Relaxed structures: LaRh on amorphous HfO2

The learned potential PET-MAD made the oxide and the electrode by melting and quenching. DFT then relaxed the atoms toward forces of 0.1 eV/Å.

A periodic stack of oxide and electrode (Hf42La24O84Rh24), relaxed in r2SCAN:
174
Lattice="10.5 0 0 0 10.5 0 0 0 25.0459" pbc="T T T"
O 2.206 6.106 0.164
O 4.661 3.568 0.279
O 8.804 3.59 0.598
Hf 3.487 1.834 0.691
Hf 6.858 3.057 0.659
Hf 6.392 7.082 0.729
O 1.995 8.653 0.679
Hf 6.065 10.385 0.745
O 4.813 8.727 0.862
O 7.57 8.975 0.89
O 10.471 5.537 1.026
O 4.52 6.207 1.155
Hf 0.539 3.634 1.547
Hf 0.689 10.089 1.52
O 8.181 6.572 1.572
O 10.203 8.277 1.633
O 5.4 1.637 1.714
O 2.614 3.362 1.809
Hf 1.204 6.977 1.757
O 2.855 0.444 2.017
O 0.324 1.659 1.957
Hf 4.362 4.558 2.182
O 6.313 4.093 2.439
O 9.106 10.237 2.725
O 6.233 7.524 2.78
Hf 8.349 8.377 2.84
O 6.193 10.047 2.829
O 2.701 7.702 3.064
Hf 4.639 8.633 3.111
O 1.462 5.397 3.2
O 7.783 1.994 3.326
O 9.781 3.69 3.252
O 0.97 10.187 3.598
Hf 9.69 1.343 3.755
Hf 2.597 0.948 4.004
Hf 5.95 1.273 3.968
O 4.183 5.202 4.047
O 4.114 2.349 4.13
Hf 7.861 4.019 4.084
O 9.988 7.849 4.155
O 4.258 10.232 4.473
O 1.131 2.237 4.613
O 7.456 5.885 4.693
Hf 2.62 6.433 4.685
Hf 0.548 4.208 4.85
O 7.66 8.34 4.928
O 4.421 7.65 4.953
O 6.346 3.184 5.16
Hf 0.51 9.185 5.351
O 9.544 0.155 5.501
O 0.674 6.168 5.584
O 6.808 0.618 5.653
Hf 4.424 3.773 5.684
Hf 9.134 6.689 5.758
Hf 6.135 6.933 5.84
O 2.139 0.091 5.857
O 2.466 4.469 5.86
O 2.175 8.032 6.003
Hf 3.677 9.279 6.526
Hf 7.822 9.649 6.501
Rh 9.405 4.063 6.654
O 5.208 5.366 6.688
O 5.742 8.813 6.813
O 9.829 8.45 6.859
O 4.217 2.527 7.201
O 7.62 7.042 7.261
La 1.743 1.974 7.425
La 7.48 2.459 7.36
La 1.495 5.862 8.025
Rh 0.09 3.474 8.966
Rh 2.978 9.817 8.992
Rh 7.567 0.095 9.182
La 4.795 4.989 9.163
La 8.642 5.726 9.223
La 5.993 8.453 9.243
La 10.365 9.258 9.206
La 4.668 1.33 9.418
Rh 3.248 7.264 9.471
Rh 2.667 3.497 10.043
Rh 6.821 3.409 10.155
Rh 1.491 1.136 10.5
Rh 0.741 7.248 10.748
La 9.298 1.965 10.802
Rh 6.893 6.135 10.853
Rh 6.675 1.346 11.893
La 1.071 4.569 11.941
La 3.946 6.896 12.431
La 1.783 9.706 12.387
La 3.946 2.492 12.989
La 9.386 7.245 13.022
La 6.485 9.594 12.997
Rh 0.798 1.892 13.159
Rh 6.444 6.835 13.284
La 7.089 4.102 13.392
Rh 1.85 6.459 13.95
Rh 9.71 4.003 14.139
La 9.127 0.942 14.323
Rh 2.352 3.748 14.543
Rh 4.123 9.889 14.528
Rh 0.763 8.932 14.783
Rh 4.447 5.507 14.932
Rh 6.25 1.925 15.026
Rh 8.456 8.838 15.247
Rh 8.148 6.105 15.486
Rh 5.941 7.737 15.707
La 2.314 0.878 15.792
La 0.415 5.654 16.127
La 3.132 7.733 16.187
Rh 0.301 2.483 16.263
La 6.228 10.298 16.7
La 4.512 3.876 16.835
La 8.258 3.52 16.914
La 9.978 9.307 17.549
Hf 7.078 6.898 17.759
O 1.098 7.384 17.88
O 3.074 1.674 18.104
O 6.549 4.88 18.103
O 7.72 8.81 18.435
Hf 1.324 2.734 18.696
O 2.063 4.586 18.805
O 5.482 0.007 19.031
Hf 1.205 6.393 19.572
O 4.824 3.412 19.693
Hf 4.133 1.325 19.801
O 9.825 5.823 19.779
O 6.73 6.76 19.914
O 10.322 2.878 19.954
O 9.607 10.411 19.952
Hf 6.491 4.696 20.127
Hf 6.812 9.393 20.119
O 3.233 6.435 20.206
O 7.927 3.336 20.315
O 2.525 2.462 20.582
O 1.228 8.141 20.728
O 3.182 10.158 20.742
Hf 8.975 1.607 20.852
Hf 3.264 4.366 20.857
O 7.087 0.734 21.034
O 5.377 8.43 21.247
Hf 9.587 4.585 21.333
Hf 3.32 8.137 21.341
O 1.26 4.944 21.421
O 5.136 5.111 21.63
O 8.163 8.562 21.569
Hf 10.314 9.305 21.583
O 4.681 1.457 21.867
O 7.729 5.392 21.859
O 0.992 0.428 22.249
Hf 6.819 7.154 22.179
O 9.649 2.787 22.424
O 8.997 0.395 22.703
Hf 3.067 0.529 22.684
O 2.674 6.833 22.863
Hf 6.37 1.104 22.958
O 3.237 4.084 22.98
O 10.025 5.442 23.244
O 3.378 9.169 23.188
O 10.212 8.467 23.323
O 6.431 3.08 23.477
Hf 1.526 5.16 23.499
Hf 5.156 4.651 23.614
O 6.591 9.697 23.645
Hf 0.095 1.546 23.736
O 5.295 6.815 23.756
O 7.866 7.255 24.03
Hf 8.599 9.303 24.111
O 4.664 0.828 24.339
O 2.082 1.185 24.407
O 0.847 3.404 24.568
Hf 3.414 7.678 24.632
Hf 8.833 5.53 24.933
O 9.994 0.108 25.025
O 7.354 1.216 24.961
O 6.766 5.091 24.968

A periodic stack of oxide and electrode (Hf42La24O84Rh24), relaxed in r2SCAN:
174
Lattice="10.5 0 0 0 10.5 0 0 0 25.331" pbc="T T T"
Hf 0.981 3.283 0.038
O 2.978 0.985 0.089
O 3.013 3.933 0.102
O 5.652 3.473 0.223
O 9.489 7.244 0.205
O 4.714 8.976 0.186
O 7.357 8.676 0.251
O 9.687 0.059 0.49
O 7.974 5.193 0.55
Hf 1.319 10.288 0.485
Hf 4.518 5.184 0.7
Hf 7.956 3.224 0.781
O 3.097 6.75 0.847
Hf 0.936 6.805 0.949
O 5.612 0.952 1.316
Hf 3.88 2.305 1.39
Hf 7.696 7.075 1.362
O 9.895 2.7 1.465
O 5.682 6.727 1.634
O 2.622 9.283 1.891
O 1.905 2.796 1.972
Hf 4.306 8.26 2.136
O 0.93 0.31 2.401
Hf 9.504 0.835 2.415
O 4.461 4.159 2.403
O 0.563 5.373 2.456
O 0.393 7.921 2.52
O 7.629 2.381 2.59
O 8.362 7.675 3.107
O 7.883 10.335 3.086
Hf 6.158 1.013 3.312
O 4.225 1.812 3.315
O 5.261 9.558 3.274
Hf 0.978 3.506 3.648
O 7.61 5.19 3.642
Hf 1.54 9.175 3.661
Hf 10.043 6.522 3.914
O 3.397 7.866 3.934
O 9.778 2.146 4.021
O 10.136 9.985 4.347
Hf 4.42 3.746 4.366
O 2.526 4.558 4.453
Hf 8.239 3.458 4.62
O 6.275 2.719 4.691
O 10.027 4.611 4.69
Hf 8.1 9.142 4.798
O 4.932 5.591 5.048
O 1.057 7.348 4.974
O 1.428 2.101 5.137
O 2.647 10.124 5.122
O 6.448 0.11 5.24
Hf 6.893 6.138 5.213
Hf 4.59 9.233 5.304
O 8.795 7.187 5.487
O 6.405 8.127 5.53
Hf 2.87 6.354 5.591
Hf 10.019 0.988 5.807
O 4.134 2.472 5.922
O 8.366 2.05 6.157
O 7.509 4.634 6.279
Hf 2.683 1.2 6.436
O 8.904 9.834 6.547
O 3.917 7.842 6.566
Hf 6.047 1.63 6.676
O 4.524 0.107 6.871
O 0.825 1.045 7.375
La 10.111 7.18 7.596
Rh 4.016 3.508 7.786
Rh 2.17 5.568 7.909
La 6.732 9.052 8.152
La 6.896 4.303 8.707
La 0.997 3.477 8.822
La 3.272 7.718 8.977
Rh 6.984 1.329 9.185
La 10.109 0.255 9.351
Rh 8.089 7.286 9.584
La 4.351 1.742 9.788
Rh 3.803 4.847 10.067
Rh 0.001 8.436 10.297
Rh 1.312 6.187 10.474
Rh 5.051 9.394 10.519
Rh 9.135 2.512 10.557
Rh 1.61 2.165 11.157
Rh 6.441 3.49 11.228
La 9.439 5.056 11.3
La 5.842 6.493 11.386
La 7.654 9.864 11.63
La 2.438 9.874 11.992
Rh 3.065 6.951 12.419
La 2.75 4.388 12.686
Rh 7.87 1.86 12.96
La 10.433 7.703 13.146
La 5.061 1.328 13.199
Rh 5.237 8.935 13.263
La -0.001 1.907 13.387
Rh 7.653 7.211 13.718
Rh 10.194 5.26 14.295
La 7.564 4.252 14.365
Rh 2.463 9.039 14.409
Rh 2.749 1.543 14.611
La 5.093 6.974 14.892
La 7.777 9.887 15.29
Rh 6.662 1.677 15.508
Rh 4.587 10.134 15.698
Rh 1.887 3.864 15.896
La 1.782 6.558 15.887
Rh 10.429 8.91 16.105
Rh 9.917 3.677 16.462
La 1.163 0.716 16.627
La 4.435 2.984 16.85
Rh 6.216 5.771 16.957
La 8.661 6.744 16.962
La 8.237 2.88 17.837
La 4.68 9.219 17.789
O 1.419 6.464 18.356
O 2.157 9.931 18.372
Hf 1.773 4.465 18.584
O 3.733 4.483 18.802
O 4.172 1.359 18.865
Hf 0.781 8.418 18.96
O 9.05 7.507 19.196
O 7.652 0.959 19.401
O 1.411 2.435 19.389
Hf 5.365 5.433 19.43
O 6.392 3.418 19.692
Hf 8.238 9.52 19.716
O 10.15 9.945 19.697
Hf 2.478 0.765 19.908
O 9.406 3.614 19.942
O 4.719 7.336 20.042
Hf 5.801 1.352 20.135
O 5.948 9.749 20.146
O 2.36 9.129 20.701
O 1.77 4.61 20.821
O 7.183 5.721 20.826
O 0.519 7.439 20.775
Hf 9.137 6.74 21.084
Hf 7.854 3.616 21.245
Hf 4.391 8.924 21.197
O 4.062 0.621 21.315
Hf 0.453 3.042 21.274
O 4.618 5.091 21.511
O 8.255 8.462 21.558
O 1.587 1.321 21.718
O 6.582 2.048 21.869
O 9.272 2.135 22.115
O 9.403 4.87 22.109
Hf 1.16 8.428 22.41
Hf 2.834 4.823 22.48
Hf 6.018 6.158 22.547
O 5.159 8.049 22.819
O 2.427 6.814 22.878
O 3.889 2.968 22.996
O 10.104 7.136 23.039
O 6.947 4.311 23.111
Hf 2.978 1.118 23.224
O 1.328 3.614 23.155
O 2.934 9.495 23.158
O 10.28 9.768 23.211
Hf 5.781 2.696 23.599
O 7.672 6.747 23.581
O 7.736 10.24 23.592
O 5.026 0.782 23.809
Hf 9.303 1.122 23.82
Hf 8.71 8.515 23.858
Hf 9.245 5.401 24.084
O 4.645 5.925 24.115
Hf 3.592 7.834 24.298
O 0.866 1.388 24.421
O 9.391 3.338 24.52
O 7.435 1.76 24.805
O 0.563 5.258 25.05
O 1.526 8.401 24.953
Hf 6.233 10.348 25.078

A periodic stack of oxide and electrode (Hf42La24O84Rh24), relaxed in r2SCAN:
174
Lattice="10.5 0 0 0 10.5 0 0 0 25.1179" pbc="T T T"
Hf 5.599 1.785 0.006
Hf 8.367 9.859 0.23
Hf 3.28 9.652 0.276
Hf 5.539 7.26 0.44
O 9.885 8.434 0.521
O 4.596 3.46 0.637
O 1.518 5.629 0.746
O 1.932 0.561 0.816
O 6.975 5.965 1.141
O 6.853 8.797 1.152
O 7.075 0.939 1.26
O 4.052 5.991 1.266
O 1.823 8.299 1.326
O 4.502 0.632 1.37
O 9.447 5.295 1.492
O 10.253 2.54 1.655
O 4.365 8.494 1.679
O 2.256 2.949 1.947
O 9.218 10.312 2.094
Hf 0.663 4.359 2.154
Hf 4.09 4.115 2.476
Hf 10.45 8.753 2.575
Hf 5.993 10.039 2.606
Hf 8.574 1.777 2.694
O 7.804 3.577 2.718
Hf 2.982 7.194 2.686
Hf 2.819 1.142 2.881
Hf 7.824 5.503 2.962
O 2.426 5.2 3.2
O 8.995 7.342 3.176
O 1.42 10.133 3.23
O 5.585 5.121 3.409
O 6.971 0.937 3.751
O 4.05 2.682 3.826
O 1.279 7.427 3.799
O 4.264 10.283 3.765
O 10.331 4.776 3.893
O 4.241 7.426 4.2
O 6.702 8.959 4.261
O 9.368 1.602 4.556
O 9.784 9.395 4.637
O 2.001 1.549 4.732
Hf 1.196 5.699 5.047
O 7.394 6.05 4.968
Hf 8.665 7.63 5.162
Hf 1.113 10.308 5.237
Hf 7.879 0.076 5.338
Hf 5.288 5.717 5.333
Hf 4.628 9.093 5.38
O 3.248 5.333 5.624
Hf 3.2 3.112 5.771
O 1.124 3.735 5.902
O 10.206 6.683 6.006
O 2.701 9.415 6.077
O 5.289 3.795 6.21
O 5.953 10.409 6.319
Hf 10.005 2.564 6.358
O 5.226 7.404 6.567
O 8.209 8.939 6.627
O 3.858 1.523 6.691
O 7.919 1.597 6.696
O 0.318 0.839 6.833
Hf 5.798 1.86 7.139
Rh 1.874 4.135 8.009
La 3.253 6.496 8.178
La 6.563 8.558 8.325
La 2.658 0.355 8.448
La 10.079 6.354 8.419
Rh 9.479 3.595 8.861
La 8.818 0.838 9.015
Rh 5.676 1.204 9.491
Rh 3.971 3.466 9.624
Rh 1.129 7.86 9.73
La 6.846 4.115 9.801
Rh 4.54 9.202 9.794
Rh 8.978 8.647 10.205
La 1.134 2.997 10.389
Rh 0.674 10.474 10.413
Rh 2.365 5.557 10.662
La 4.892 6.416 11.591
Rh 7.238 1.771 11.715
La 9.602 6.831 11.891
La 4.181 2.281 12.022
La 2.535 9.082 11.988
La 6.281 9.629 11.973
Rh 6.668 4.514 12.492
La 9.45 10.42 12.601
Rh 1.423 1.583 12.843
La 9.196 3.468 12.813
La 2.19 5.204 13.314
Rh 4.475 7.956 13.945
Rh 4.134 0.257 14.109
Rh 1.775 7.757 14.433
Rh 4.892 4.215 14.5
Rh 10.096 5.742 14.467
La 7.131 6.476 14.573
Rh 9.571 8.419 14.592
Rh 6.88 9.454 14.583
La 6.52 1.773 14.719
Rh 0.562 3.149 14.985
Rh 9.321 0.894 15.197
La 1.603 10.315 15.236
Rh 8.509 3.928 15.793
La 2.879 3.033 15.965
Rh 3.684 6.043 16.111
La 4.753 8.351 16.646
La 0.998 6.338 16.749
La 8.611 8.782 16.969
La 6.443 4.494 17.239
O 6.871 6.971 17.256
La 9.681 2.018 17.542
O 1.843 1.167 17.835
Rh 8.944 6.01 18.06
O 0.497 8.462 18.127
O 3.633 3.6 18.539
O 3.483 9.819 18.739
O 5.291 0.986 18.889
Hf 3.747 5.623 18.924
Hf 1.488 9.931 18.963
Hf 3.455 1.725 19.107
O 4.806 7.598 19.134
O 7.072 8.963 19.147
O 7.932 1.126 19.18
O 1.896 6.206 19.241
O 7.234 3.612 19.35
O 10.352 3.054 19.525
Hf 6.743 6.883 19.511
O 10.291 0.285 19.671
Hf 0.209 7.123 19.844
Hf 5.157 9.499 19.819
Hf 8.952 4.475 20.024
Hf 6.427 2.06 20.269
Hf 8.441 10.115 20.35
O 2.18 0.905 20.601
O 5.069 5.473 20.562
O 1.479 8.742 20.727
O 4.384 2.268 20.903
O 9.292 8.294 20.948
Hf 0.236 1.84 21.047
O 7.593 5.7 21.084
O 6.534 0.14 21.159
O 10.22 5.798 21.33
O 6.547 7.963 21.531
O 1.606 3.389 21.608
O 4.228 9.519 21.651
O 9.058 0.84 21.868
O 9.487 3.333 21.902
O 6.789 3.064 22.078
Hf 2.312 9.783 22.162
Hf 5.828 4.962 22.316
Hf 8.452 7.091 22.389
Hf 3.131 2.336 22.517
Hf 6.08 9.476 22.848
Hf 0.513 4.581 22.868
O 1.385 1.021 22.97
O 4.271 3.859 23.097
Hf 8.356 2.201 23.293
O 1.925 5.965 23.39
O 7.304 5.784 23.527
O 7.867 8.663 23.635
O 6.905 0.625 23.846
O 4.076 0.983 23.838
O 4.863 6.137 23.91
O 9.782 6.255 23.88
O 1.975 8.79 23.86
O 1.938 3.349 24.179
O 9.799 3.574 24.286
O 4.881 8.838 24.302
O 9.503 0.941 24.575
Hf 3.325 4.992 24.606
O 7.213 3.185 24.749
Hf 0.895 7.267 24.817
Hf 8.316 4.913 25.026
Hf 0.748 1.878 25.082
